Relaxed point defects in Sn2P2RbCs (P3m1)

Each is one defect in a periodic cell, named by the atoms that it adds and removes. Nearby atoms may have rearranged, and its site needn't be the most stable one. Unless it was free, the lattice is the bulk crystal's, which may come from another functional.

One interstitial Sn atom (Cs9P18Rb9Sn19, charge +3, atomic moments summing to 0.5 μB), relaxed in r2SCAN:
55
Lattice="12.2135 0 0 6.1068 10.5772 0 0 0 13.6572" pbc="T T T"
Sn 4.062 0 0.016
P 12.223 9.308 1.05
P 8.184 2.346 1.087
P 12.163 2.355 1.109
P 6.149 5.906 1.097
P 14.197 5.918 1.106
P 8.126 9.327 1.064
P 4.061 2.343 1.23
P 16.286 9.392 1.198
P 10.174 5.842 1.353
Rb 1.747 0.964 3.318
Rb 6.412 0.952 3.289
Rb 4.08 5.098 3.317
Rb 10.183 1.179 3.535
Rb 6.125 8.228 3.536
Rb 8.042 4.623 3.615
Rb 12.328 4.638 3.616
Rb 14.257 8.24 3.551
Rb 10.19 8.307 3.578
Sn 4.095 2.375 5.151
Sn 10.195 3.444 6.506
Sn 8.078 7.122 6.509
Sn 12.291 7.118 6.52
Sn 0.018 0.028 6.669
Sn 8.138 0.034 6.673
Sn 4.083 7.063 6.684
Sn 4.085 0.16 7.071
Sn 2.176 3.467 7.081
Sn 5.998 3.465 7.09
P 8.145 4.713 7.701
P 12.236 4.715 7.708
P 10.186 8.247 7.731
P 10.185 1.212 7.873
P 6.132 8.24 7.869
P 14.244 8.243 7.873
P 1.952 1.13 8.187
P 6.217 1.121 8.205
P 4.083 4.843 8.194
Cs 10.17 5.854 10.239
Cs 16.287 9.398 10.354
Cs 8.214 2.414 10.578
Cs 12.135 2.419 10.56
Cs 6.202 5.918 10.57
Cs 14.151 5.916 10.559
Cs 8.155 9.307 10.59
Cs 12.18 9.294 10.594
Cs 4.065 2.352 10.665
Sn 10.174 3.633 13.601
Sn 8.26 6.947 13.595
Sn 12.089 6.935 13.585
Sn 16.277 7.09 13.563
Sn 14.295 10.534 13.562
Sn 18.27 10.558 13.567
Sn 6.1 3.52 13.653
Sn 14.236 3.525 13.652

One interstitial Sn atom (Cs9P18Rb9Sn19, charge +1, atomic moments summing to 0.5 μB), loosely relaxed in r2SCAN:
55
Lattice="12.2135 0 0 6.1068 10.5772 0 0 0 13.6572" pbc="T T T"
Sn 6.191 3.495 0.005
Sn 10.278 3.556 0.017
Sn 8.178 6.928 0.011
Sn 14.311 10.543 0.008
Sn 14.309 3.849 0.097
Sn 16.156 6.902 0.098
Sn 12.248 7.1 0.087
P 8.251 2.334 1.226
P 4.101 2.371 1.191
P 8.163 9.426 1.214
P 6.118 5.817 1.26
P 10.224 5.89 1.306
P 16.212 9.247 1.329
P 12.284 9.448 1.323
P 12.338 2.578 1.36
P 14.184 5.984 1.506
Rb 10.262 1.173 3.625
Rb 6.16 1.282 3.626
Rb 8.17 4.679 3.649
Rb 2.1 1.21 3.695
Rb 4.107 4.682 3.685
Rb 6.154 8.193 3.684
Rb 10.201 8.287 3.658
Rb 12.184 4.766 3.826
Rb 14.265 8.325 3.829
Sn 0.013 0.021 6.637
Sn 12.205 7.114 6.622
Sn 4.109 0.058 6.665
Sn 8.112 0.108 6.652
Sn 2.07 3.557 6.658
Sn 6.12 3.57 6.712
Sn 10.147 3.579 6.658
Sn 4.109 7.041 6.65
Sn 8.173 7.07 6.656
P 12.221 4.764 7.824
P 14.258 8.275 7.804
P 2.045 1.206 7.877
P 10.178 1.227 7.855
P 4.077 4.731 7.936
P 8.15 4.757 7.943
P 6.129 8.247 7.87
P 10.205 8.268 7.875
P 6.102 1.234 7.961
Cs 16.218 9.438 10.237
Cs 12.162 2.446 10.252
Cs 8.212 9.386 10.347
Cs 10.216 5.907 10.436
Cs 14.212 5.942 10.351
Cs 12.248 9.399 10.395
Cs 8.149 2.379 10.473
Cs 6.057 5.931 10.53
Cs 3.981 2.381 10.567
Sn 5.922 9.125 13.314
Sn 1.219 0.994 13.353
Sn 4.23 0.008 13.625

P in place of one Cs atom (Cs8P19Rb9Sn18, charge +2), loosely relaxed in r2SCAN:
54
Lattice="12.2135 0 0 6.1068 10.5772 0 0 0 13.6572" pbc="T T T"
Sn 12.215 0.051 0.045
Sn 12.207 7.038 0.045
Sn 10.147 10.564 0.035
Sn 14.27 10.553 0.039
Sn 10.249 3.473 0.075
Sn 14.194 3.478 0.071
P 6.088 5.864 1.098
P 8.145 2.339 1.217
P 10.158 5.866 1.215
P 14.242 5.863 1.241
P 12.207 9.4 1.225
P 4.064 2.333 1.255
P 8.131 9.393 1.274
P 16.295 9.398 1.268
P 12.22 2.333 1.389
Rb 8.075 4.736 3.541
Rb 6.127 1.165 3.586
Rb 4.148 4.74 3.552
Rb 6.116 8.125 3.555
Rb 10.206 8.223 3.584
Rb 14.261 8.229 3.579
Rb 2.112 1.126 3.679
Rb 10.115 1.139 3.67
Rb 12.205 4.786 3.655
Sn 2.143 3.629 6.524
Sn 10.048 3.615 6.544
Sn 6.101 10.413 6.527
Sn 6.117 3.489 6.717
Sn 8.225 7.069 6.694
Sn 16.244 7.07 6.69
Sn 12.255 7.479 6.704
Sn 10.537 10.415 6.736
Sn 13.943 10.402 6.73
P 1.798 1.314 7.773
P 10.424 1.304 7.797
P 12.21 4.413 7.844
P 4.062 4.7 7.894
P 8.147 4.712 7.923
P 6.127 8.206 7.875
P 6.133 1.223 8.123
P 10.187 8.227 8.109
P 14.3 8.221 8.117
P 12.223 2.334 8.639
Cs 3.818 2.319 10.511
Cs 8.389 2.337 10.544
Cs 10.278 5.688 10.546
Cs 14.11 5.671 10.537
Cs 6.079 5.853 10.515
Cs 8.037 9.601 10.485
Cs 16.396 9.596 10.505
Cs 12.222 9.408 10.641
Sn 8.154 7.09 13.639
Sn 16.228 7.087 13.641
Sn 6.089 3.466 13.653

P in place of one Cs atom (Cs8P19Rb9Sn18, charge -2), relaxed in r2SCAN:
54
Lattice="12.2135 0 0 6.1068 10.5772 0 0 0 13.6572" pbc="T T T"
Sn 4.045 0.001 0.029
Sn 12.189 0.033 0.001
Sn 10.173 3.508 0.007
Sn 14.202 3.506 0.038
Sn 12.194 7.029 0.027
Sn 14.201 10.566 0.023
P 6.111 5.885 1.194
P 16.249 9.39 1.242
P 4.069 2.349 1.276
P 8.108 2.338 1.266
P 12.189 2.349 1.316
P 10.168 5.878 1.282
P 14.239 5.878 1.279
P 8.132 9.399 1.264
P 12.18 9.387 1.264
Rb 2.086 1.174 3.641
Rb 10.174 1.173 3.625
Rb 4.122 4.733 3.606
Rb 8.13 4.709 3.613
Rb 6.101 8.231 3.6
Rb 10.156 8.229 3.639
Rb 6.152 1.151 3.668
Rb 12.238 4.754 3.662
Rb 14.258 8.293 3.658
Sn 2.106 3.556 6.534
Sn 10.216 3.6 6.536
Sn 0.08 0.018 6.55
Sn 8.13 7.07 6.624
Sn 12.224 7.188 6.577
Sn 10.272 10.553 6.597
Sn 6.128 3.514 6.665
Sn 16.277 7.094 6.664
Sn 8.283 0.102 6.912
P 2.108 1.194 7.715
P 12.259 4.787 7.654
P 8.177 4.705 7.831
P 6.107 8.277 7.845
P 4.098 4.727 7.87
P 10.152 8.227 7.887
P 14.25 8.238 7.947
P 6.098 1.197 7.956
P 10.595 1.431 8.023
P 11.432 1.876 9.879
Cs 3.798 2.339 10.417
Cs 10.331 5.462 10.375
Cs 14.096 5.629 10.382
Cs 6.158 5.896 10.41
Cs 7.873 9.706 10.41
Cs 8.152 2.302 10.506
Cs 12.113 9.338 10.467
Cs 16.236 9.416 10.531
Sn 16.247 7.036 13.645
Sn 8.182 7.068 13.632
Sn 6.084 3.507 13.652

P in place of one Cs atom (Cs8P19Rb9Sn18, charge -4), relaxed in r2SCAN:
54
Lattice="12.2135 0 0 6.1068 10.5772 0 0 0 13.6572" pbc="T T T"
Sn 6.058 3.495 0.001
Sn 14.187 3.521 0.006
Sn 12.182 7.019 0.02
Sn 16.214 7.035 0.004
Sn 10.137 10.571 0.015
Sn 14.19 10.569 0
P 12.144 2.336 1.24
P 6.099 5.89 1.219
P 12.169 9.384 1.235
P 16.224 9.393 1.238
P 4.034 2.334 1.283
P 8.077 2.321 1.269
P 10.162 5.869 1.287
P 14.206 5.877 1.314
P 8.13 9.401 1.279
Rb 4.112 4.729 3.609
Rb 10.173 8.224 3.632
Rb 6.108 1.131 3.684
Rb 10.115 1.141 3.67
Rb 1.993 1.175 3.665
Rb 8.161 4.669 3.676
Rb 12.186 4.689 3.71
Rb 6.077 8.289 3.668
Rb 14.234 8.281 3.67
Sn 2.108 3.551 6.538
Sn 12.251 7.154 6.508
Sn 10.21 10.575 6.503
Sn 6.111 3.507 6.638
Sn 8.116 7.049 6.612
Sn 16.27 7.082 6.647
Sn 8.217 0.067 6.732
Sn 12.126 0.174 6.732
Sn 10.241 3.342 6.716
P 12.248 4.775 7.576
P 2.105 1.189 7.669
P 6.059 1.156 7.818
P 8.156 4.695 7.815
P 10.158 8.228 7.802
P 6.106 8.26 7.827
P 4.102 4.721 7.855
P 14.233 8.223 7.858
P 10.931 1.615 8.664
P 12.086 2.243 10.326
Cs 8.22 2.257 10.342
Cs 10.35 5.444 10.299
Cs 14.047 5.544 10.32
Cs 12.15 9.356 10.337
Cs 3.718 2.331 10.382
Cs 6.13 5.881 10.4
Cs 16.278 9.524 10.399
Cs 7.889 9.714 10.351
Sn 12.175 0.002 13.601
Sn 10.114 3.507 13.604
Sn 8.173 7.069 13.652

P in place of one Cs atom (Cs8P19Rb9Sn18, charge +1, atomic moments summing to 0.5 μB), loosely relaxed in r2SCAN:
54
Lattice="12.2135 0 0 6.1068 10.5772 0 0 0 13.6572" pbc="T T T"
Sn 12.216 0.054 0.049
Sn 12.205 7.029 0.031
Sn 10.15 10.572 0.029
Sn 14.269 10.568 0.028
Sn 10.242 3.483 0.062
Sn 14.196 3.483 0.063
P 6.093 5.862 1.097
P 8.144 2.344 1.236
P 10.161 5.871 1.238
P 12.21 9.397 1.221
P 4.068 2.336 1.26
P 14.242 5.868 1.251
P 8.136 9.39 1.27
P 16.29 9.395 1.262
P 12.217 2.34 1.39
Rb 8.075 4.735 3.547
Rb 6.126 1.167 3.587
Rb 4.146 4.736 3.553
Rb 6.116 8.125 3.551
Rb 10.203 8.223 3.593
Rb 14.262 8.23 3.587
Rb 2.108 1.132 3.68
Rb 10.124 1.141 3.671
Rb 12.209 4.778 3.661
Sn 2.131 3.617 6.508
Sn 10.063 3.601 6.522
Sn 6.1 10.425 6.497
Sn 6.111 3.493 6.708
Sn 8.206 7.072 6.694
Sn 16.252 7.069 6.695
Sn 12.253 7.471 6.716
Sn 10.539 10.416 6.734
Sn 13.955 10.415 6.742
P 1.777 1.319 7.778
P 10.433 1.306 7.797
P 12.209 4.382 7.858
P 4.06 4.699 7.901
P 8.148 4.708 7.913
P 6.121 8.219 7.889
P 6.129 1.227 8.126
P 10.18 8.228 8.106
P 14.3 8.226 8.119
P 12.219 2.318 8.763
Cs 3.801 2.315 10.502
Cs 8.406 2.33 10.522
Cs 10.296 5.681 10.514
Cs 14.097 5.662 10.517
Cs 6.081 5.853 10.509
Cs 8.032 9.616 10.481
Cs 16.404 9.612 10.505
Cs 12.221 9.405 10.647
Sn 6.096 3.458 13.634
Sn 8.168 7.082 13.626
Sn 16.227 7.081 13.629

P in place of one Cs atom (Cs8P19Rb9Sn18, charge -1, atomic moments summing to 0.5 μB), loosely relaxed in r2SCAN:
54
Lattice="12.2135 0 0 6.1068 10.5772 0 0 0 13.6572" pbc="T T T"
Sn 4.054 0.006 0.02
Sn 12.182 0.049 0.018
Sn 10.188 3.504 0.028
Sn 14.205 3.505 0.021
Sn 12.201 7.032 0.02
Sn 14.203 10.565 0.022
P 6.108 5.886 1.181
P 8.129 9.402 1.24
P 16.247 9.391 1.24
P 8.108 2.339 1.252
P 4.064 2.351 1.267
P 12.202 2.355 1.326
P 10.164 5.881 1.263
P 14.24 5.871 1.268
P 12.184 9.387 1.263
Rb 2.089 1.174 3.629
Rb 10.158 1.168 3.609
Rb 4.125 4.732 3.599
Rb 8.109 4.717 3.58
Rb 12.236 4.76 3.645
Rb 6.101 8.209 3.575
Rb 10.15 8.228 3.629
Rb 6.125 1.158 3.653
Rb 14.249 8.255 3.65
Sn 2.107 3.563 6.529
Sn 10.189 3.637 6.562
Sn 8.136 7.068 6.645
Sn 12.202 7.189 6.628
Sn 10.272 10.528 6.649
Sn 6.206 10.552 6.564
Sn 6.131 3.516 6.656
Sn 16.28 7.09 6.656
Sn 8.201 0.045 6.831
P 2.098 1.217 7.738
P 12.272 4.758 7.702
P 10.478 1.362 7.895
P 4.096 4.723 7.867
P 8.161 4.706 7.863
P 6.102 8.267 7.867
P 6.129 1.197 7.975
P 10.141 8.218 7.951
P 14.26 8.245 7.966
P 11.481 1.897 9.731
Cs 3.848 2.344 10.437
Cs 10.345 5.533 10.402
Cs 14.122 5.665 10.413
Cs 6.157 5.903 10.417
Cs 7.921 9.702 10.438
Cs 12.119 9.342 10.513
Cs 8.18 2.344 10.553
Cs 16.283 9.422 10.561
Sn 16.246 7.039 13.645
Sn 8.173 7.068 13.615
Sn 6.08 3.51 13.651

P in place of one Cs atom (Cs8P19Rb9Sn18, charge -3, atomic moments summing to 0.4 μB), loosely relaxed in r2SCAN:
54
Lattice="12.2135 0 0 6.1068 10.5772 0 0 0 13.6572" pbc="T T T"
Sn 14.203 3.511 0.039
Sn 12.193 7.035 0.029
Sn 10.151 10.576 0.026
Sn 14.197 10.568 0.02
P 6.108 5.883 1.199
P 4.072 2.345 1.281
P 8.101 2.335 1.275
P 12.18 2.344 1.3
P 10.166 5.879 1.286
P 14.239 5.887 1.29
P 8.132 9.4 1.274
P 12.179 9.388 1.27
P 16.241 9.392 1.253
Rb 2.072 1.176 3.646
Rb 4.123 4.73 3.624
Rb 8.137 4.701 3.647
Rb 6.095 8.235 3.624
Rb 6.162 1.141 3.702
Rb 10.165 1.168 3.652
Rb 12.233 4.743 3.67
Rb 10.153 8.221 3.653
Rb 14.252 8.299 3.695
Sn 2.091 3.555 6.541
Sn 12.229 7.162 6.549
Sn 0.055 0.072 6.568
Sn 10.257 3.543 6.559
Sn 8.119 7.06 6.616
Sn 10.242 10.565 6.558
Sn 6.122 3.512 6.667
Sn 16.27 7.088 6.664
Sn 8.241 0.077 6.879
P 12.255 4.784 7.643
P 2.1 1.188 7.685
P 8.181 4.694 7.819
P 6.1 8.277 7.831
P 6.072 1.178 7.909
P 4.1 4.725 7.869
P 10.146 8.224 7.854
P 14.231 8.216 7.916
P 10.705 1.487 8.206
P 11.596 1.977 10.033
Cs 3.747 2.329 10.385
Cs 8.181 2.28 10.433
Cs 10.337 5.442 10.353
Cs 14.078 5.601 10.359
Cs 6.162 5.898 10.384
Cs 12.119 9.344 10.414
Cs 7.857 9.723 10.383
Cs 16.241 9.47 10.472
Sn 12.186 0.022 13.646
Sn 6.083 3.501 13.647
Sn 16.244 7.044 13.644
Sn 8.18 7.072 13.636
Sn 10.157 3.509 13.653

P in place of one Rb atom (Cs9P19Rb8Sn18, charge +2), loosely relaxed in r2SCAN:
54
Lattice="12.2135 0 0 6.1068 10.5772 0 0 0 13.6572" pbc="T T T"
Sn 8.145 0.055 0.041
Sn 6.436 3.723 0.045
Sn 9.757 3.726 0.017
Sn 12.153 7.001 0.047
Sn 8.109 6.644 0.061
Sn 4.109 7.03 0.059
P 8.148 9.694 1.115
P 3.852 2.219 1.166
P 12.463 2.22 1.197
P 14.241 5.919 1.309
P 12.24 9.377 1.266
P 16.275 9.407 1.272
P 8.118 2.32 1.459
P 6.063 5.883 1.47
P 10.171 5.872 1.456
P 2.045 1.173 1.869
Rb 5.923 1.194 3.72
Rb 10.373 1.212 3.721
Rb 3.986 4.521 3.734
Rb 12.298 4.549 3.736
Rb 14.277 8.248 3.742
Rb 6.242 8.408 3.711
Rb 10.066 8.393 3.706
Rb 8.136 4.706 3.833
Sn 0.064 0.034 6.699
Sn 4.025 0.034 6.69
Sn 8.151 0.062 6.657
Sn 2.046 3.449 6.703
Sn 6.11 3.518 6.7
Sn 10.198 3.524 6.705
Sn 4.136 7.037 6.654
Sn 8.157 7.078 6.692
Sn 12.179 7.051 6.659
P 14.271 8.235 7.778
P 6.107 1.174 7.913
P 10.197 1.177 7.911
P 4.074 4.701 7.895
P 8.152 4.714 7.884
P 12.235 4.709 7.894
P 6.125 8.241 7.915
P 10.186 8.244 7.919
P 2.044 1.17 8.023
Cs 14.249 5.933 10.344
Cs 12.272 9.351 10.343
Cs 8.131 2.33 10.365
Cs 4.113 2.367 10.447
Cs 12.161 2.381 10.444
Cs 6.105 5.86 10.37
Cs 10.166 5.857 10.373
Cs 16.22 9.348 10.352
Cs 8.144 9.331 10.457
Sn 14.247 3.737 13.588
Sn 10.367 10.501 13.564
Sn 18.145 10.529 13.557

P in place of one Rb atom (Cs9P19Rb8Sn18, charge -2), loosely relaxed in r2SCAN:
54
Lattice="12.2135 0 0 6.1068 10.5772 0 0 0 13.6572" pbc="T T T"
Sn 8.145 0.015 0.019
Sn 10.332 3.4 0.212
P 4.154 2.312 1.038
P 8.168 9.322 0.981
P 14.224 5.838 1.185
P 10.143 5.865 1.229
P 12.221 9.372 1.222
P 16.286 9.406 1.226
P 8.146 2.333 1.32
P 6.032 5.89 1.255
P 12.597 2.115 1.385
P 1.199 1.715 3.296
Rb 5.885 1.174 3.603
Rb 3.801 4.333 3.574
Rb 8.043 4.766 3.649
Rb 14.314 8.175 3.618
Rb 10.026 8.442 3.569
Rb 6.3 8.632 3.572
Rb 10.209 1.219 3.713
Rb 12.155 4.716 3.67
Sn 4.135 7.018 6.647
Sn 4.064 0.004 6.681
Sn 8.137 0.014 6.654
Sn 6.093 3.536 6.699
Sn 14.222 3.536 6.667
Sn 10.138 3.571 6.69
Sn 8.137 7.068 6.717
Sn 12.192 7.062 6.661
Sn 6.121 10.574 6.679
P 2.042 1.182 7.922
P 6.13 1.179 7.933
P 10.16 1.203 7.902
P 4.081 4.711 7.949
P 12.174 4.732 7.935
P 14.275 8.214 7.853
P 8.115 4.718 7.954
P 6.109 8.205 7.977
P 10.187 8.221 7.958
Cs 4.106 2.319 10.441
Cs 12.214 2.33 10.384
Cs 14.228 5.871 10.425
Cs 12.268 9.355 10.415
Cs 16.256 9.404 10.404
Cs 8.194 2.348 10.499
Cs 10.148 5.795 10.547
Cs 6.034 5.854 10.48
Cs 8.143 9.368 10.47
Sn 10.243 10.523 13.526
Sn 2.11 3.504 13.562
Sn 6.215 3.557 13.609
Sn 8.079 6.937 13.575
Sn 12.186 7.023 13.644
Sn 16.243 7.064 13.644
Sn 6.101 10.515 13.568

P in place of one Rb atom (Cs9P19Rb8Sn18, charge -4), relaxed in r2SCAN:
54
Lattice="12.2135 0 0 6.1068 10.5772 0 0 0 13.6572" pbc="T T T"
Sn 4.092 7.061 0.006
Sn 14.268 10.572 0.013
P 12.22 2.326 1.026
P 4.099 2.377 0.977
P 8.158 9.453 1.134
P 14.254 5.87 1.189
P 12.219 9.416 1.236
P 8.163 2.342 1.282
P 6.136 5.898 1.264
P 10.232 5.91 1.284
P 16.28 9.386 1.292
Rb 4.065 4.561 3.549
Rb 5.89 1.27 3.581
Rb 12.427 4.381 3.599
Rb 10.486 1.212 3.658
Rb 8.219 4.723 3.688
Rb 14.19 8.176 3.72
Rb 6.285 8.437 3.68
Rb 10.072 8.465 3.697
P 2.67 1.701 4.459
Sn 3.835 0.257 6.377
Sn 2.101 3.341 6.446
Sn 8.076 0.054 6.606
Sn 6.147 3.582 6.642
Sn 4.083 6.983 6.628
Sn 0.006 0.007 6.729
Sn 12.047 6.912 6.702
Sn 8.143 7.018 6.74
Sn 10.177 3.541 6.754
P 6.068 1.259 7.819
P 14.184 8.199 7.751
P 10.098 1.145 7.925
P 4.135 4.678 7.881
P 6.057 8.174 7.934
P 1.963 1.163 8.039
P 8.135 4.682 7.95
P 12.106 4.657 8.045
P 10.099 8.161 7.954
Cs 12.162 9.382 10.228
Cs 14.224 5.863 10.295
Cs 16.173 9.313 10.327
Cs 4.072 2.344 10.403
Cs 8.113 2.304 10.419
Cs 6.134 5.847 10.448
Cs 8.098 9.303 10.434
Cs 12.083 2.308 10.495
Cs 10.092 5.853 10.466
Sn 14.248 3.565 13.5
Sn 10.22 10.545 13.541
Sn 6.202 3.571 13.582
Sn 10.123 3.568 13.628
Sn 12.229 7.082 13.626
Sn 6.063 10.502 13.576
Sn 8.175 7.047 13.651

P in place of one Rb atom (Cs9P19Rb8Sn18, charge +1, atomic moments summing to 0.5 μB), loosely relaxed in r2SCAN:
54
Lattice="12.2135 0 0 6.1068 10.5772 0 0 0 13.6572" pbc="T T T"
Sn 8.144 0.049 0.049
Sn 9.781 3.713 0.035
Sn 8.111 6.622 0.04
Sn 12.158 7.016 0.046
Sn 6.421 3.711 0.065
Sn 4.112 7.036 0.055
P 8.149 9.71 1.143
P 3.841 2.22 1.16
P 12.483 2.217 1.205
P 14.245 5.91 1.285
P 12.225 9.389 1.264
P 16.285 9.411 1.269
P 10.174 5.876 1.449
P 8.122 2.319 1.466
P 6.068 5.885 1.469
P 2.057 1.177 2.042
Rb 5.895 1.193 3.699
Rb 10.396 1.209 3.7
Rb 3.978 4.509 3.704
Rb 12.305 4.538 3.701
Rb 14.271 8.25 3.716
Rb 6.253 8.42 3.685
Rb 10.057 8.405 3.681
Rb 8.139 4.706 3.831
Sn 8.151 0.063 6.646
Sn 4.133 7.035 6.642
Sn 12.179 7.044 6.646
Sn 0.058 0.03 6.701
Sn 4.028 0.03 6.7
Sn 2.041 3.464 6.697
Sn 6.101 3.519 6.693
Sn 10.205 3.523 6.697
Sn 8.154 7.083 6.7
P 14.267 8.237 7.779
P 6.108 1.177 7.916
P 10.193 1.181 7.916
P 4.072 4.704 7.902
P 8.151 4.709 7.881
P 12.23 4.712 7.907
P 6.119 8.238 7.924
P 10.188 8.239 7.927
P 2.042 1.176 8.018
Cs 14.25 5.938 10.343
Cs 12.276 9.349 10.347
Cs 8.13 2.335 10.377
Cs 12.163 2.376 10.449
Cs 6.103 5.853 10.375
Cs 10.167 5.852 10.387
Cs 16.221 9.352 10.354
Cs 4.106 2.369 10.451
Cs 8.138 9.334 10.47
Sn 10.334 10.513 13.541
Sn 18.18 10.54 13.543
Sn 14.246 3.704 13.56

P in place of one Rb atom (Cs9P19Rb8Sn18, charge -1, atomic moments summing to 0.4 μB), loosely relaxed in r2SCAN:
54
Lattice="12.2135 0 0 6.1068 10.5772 0 0 0 13.6572" pbc="T T T"
Sn 12.174 7.048 0.012
Sn 16.279 7.049 0.027
Sn 8.121 0.017 0.059
Sn 6.242 3.547 0.118
Sn 10.065 3.533 0.123
P 12.477 2.193 1.106
P 8.102 9.31 1.072
P 14.227 5.886 1.231
P 12.168 9.399 1.244
P 3.712 2.183 1.27
P 6.073 5.88 1.333
P 10.146 5.886 1.298
P 16.271 9.393 1.261
P 8.157 2.308 1.426
P 1.907 1.883 2.606
Rb 5.889 1.2 3.647
Rb 10.52 1.21 3.631
Rb 3.94 4.545 3.637
Rb 12.268 4.582 3.616
Rb 6.225 8.399 3.627
Rb 10.017 8.43 3.615
Rb 8.134 4.723 3.734
Rb 14.239 8.247 3.655
Sn 8.159 0.057 6.626
Sn 4.097 7.02 6.647
Sn 12.174 7.022 6.647
Sn 4.04 0.01 6.683
Sn 6.087 3.532 6.693
Sn 10.189 3.528 6.697
Sn 14.228 3.511 6.694
Sn 8.136 7.056 6.706
Sn 6.142 10.57 6.702
P 14.241 8.245 7.803
P 6.118 1.173 7.909
P 10.185 1.181 7.929
P 4.066 4.705 7.942
P 8.136 4.696 7.919
P 6.094 8.202 7.946
P 10.181 8.218 7.931
P 2.038 1.17 7.977
P 12.191 4.71 7.962
Cs 4.105 2.319 10.447
Cs 14.231 5.944 10.367
Cs 12.226 9.373 10.423
Cs 16.214 9.364 10.398
Cs 8.136 2.321 10.454
Cs 12.196 2.323 10.487
Cs 6.072 5.818 10.495
Cs 10.136 5.826 10.509
Cs 8.124 9.319 10.45
Sn 14.287 3.651 13.495
Sn 6.073 10.428 13.541
Sn 8.09 6.918 13.621
Sn 10.131 10.491 13.584

Cs in place of one P atom (Cs10P17Rb9Sn18, charge +2), relaxed in r2SCAN:
54
Lattice="12.2135 0 0 6.1068 10.5772 0 0 0 13.6572" pbc="T T T"
Sn 6.06 3.483 0.041
Sn 16.257 7.039 0.053
Sn 8.11 7.064 0.08
P 12.231 9.436 1.163
Cs 12.211 2.211 1.331
P 3.928 2.359 1.285
P 8.258 2.371 1.252
P 6.081 5.845 1.283
P 14.2 5.802 1.267
P 10.177 5.88 1.292
P 8.109 9.458 1.32
P 16.34 9.478 1.27
Rb 6.114 1.199 3.572
Rb 14.259 8.236 3.585
Rb 10.217 8.269 3.613
Rb 4.087 4.719 3.689
Rb 8.118 4.725 3.683
Rb 6.108 8.183 3.685
Rb 2.228 1.074 3.944
Rb 9.971 1.071 3.935
Rb 12.205 4.906 3.868
Sn 2.053 3.545 6.623
Sn 6.113 3.514 6.631
Sn 10.169 3.543 6.628
Sn 8.168 7.07 6.619
Sn 12.229 7.098 6.632
Sn 16.276 7.065 6.627
Sn 6.108 10.558 6.624
Sn 10.244 10.567 6.642
Sn 14.201 10.556 6.646
P 2.047 1.177 7.807
P 10.172 1.178 7.815
P 4.082 4.713 7.85
P 8.141 4.72 7.847
P 12.22 4.712 7.818
P 6.117 1.169 7.882
P 6.116 8.216 7.851
P 10.215 8.244 7.85
P 14.236 8.238 7.865
Cs 4.085 2.292 10.3
Cs 8.105 2.314 10.315
Cs 12.2 2.339 10.325
Cs 10.194 5.929 10.294
Cs 14.215 5.917 10.307
Cs 8.209 9.37 10.276
Cs 16.224 9.381 10.289
Cs 6.095 5.855 10.522
Cs 12.211 9.402 10.484
Sn 2.671 3.9 13.333
Sn 6.135 9.664 13.329
Sn 9.523 3.954 13.362
Sn 4.022 0.021 13.633
Sn 8.197 0.033 13.602
Sn 12.2 7.036 13.63

Cs in place of one P atom (Cs10P17Rb9Sn18, charge -2), loosely relaxed in r2SCAN:
54
Lattice="12.2135 0 0 6.1068 10.5772 0 0 0 13.6572" pbc="T T T"
Sn 3.933 0.071 0.032
Sn 12.211 6.895 0.019
Sn 8.268 0.072 0.062
Sn 6.156 3.474 0.056
Sn 8.178 7.064 0.065
Sn 16.268 7.111 0.061
Cs 12.315 2.445 1.129
P 12.207 9.397 1.093
P 6.114 5.874 1.191
P 3.871 2.323 1.324
P 14.131 5.721 1.307
P 10.235 5.755 1.282
P 8.07 9.474 1.288
P 8.289 2.352 1.369
P 16.351 9.483 1.355
Rb 10.193 8.219 3.433
Rb 6.092 1.163 3.456
Rb 4.092 4.706 3.549
Rb 14.231 8.201 3.46
Rb 8.118 4.736 3.59
Rb 6.122 8.163 3.599
Rb 10.085 1.101 3.849
Rb 2.116 1.064 3.856
Rb 12.179 4.839 3.878
Sn 6.1 3.517 6.628
Sn 8.179 7.081 6.647
Sn 16.264 7.059 6.637
Sn 10.216 10.547 6.649
Sn 14.214 10.556 6.628
Sn 2.063 3.543 6.664
Sn 10.144 3.547 6.672
Sn 12.204 7.12 6.654
Sn 6.1 10.542 6.672
P 2.041 1.17 7.862
P 6.113 1.15 7.881
P 10.164 1.174 7.863
P 4.099 4.719 7.895
P 8.106 4.734 7.889
P 12.215 4.72 7.863
P 6.107 8.187 7.896
P 10.207 8.253 7.936
P 14.225 8.255 7.899
Cs 4.111 2.296 10.382
Cs 8.083 2.319 10.37
Cs 10.158 5.916 10.426
Cs 14.248 5.942 10.401
Cs 8.161 9.377 10.43
Cs 16.244 9.396 10.386
Cs 12.204 2.346 10.573
Cs 12.223 9.414 10.766
Cs 6.082 5.87 10.88
Sn 2.886 3.999 13.229
Sn 9.395 3.919 13.273
Sn 6.071 9.725 13.293
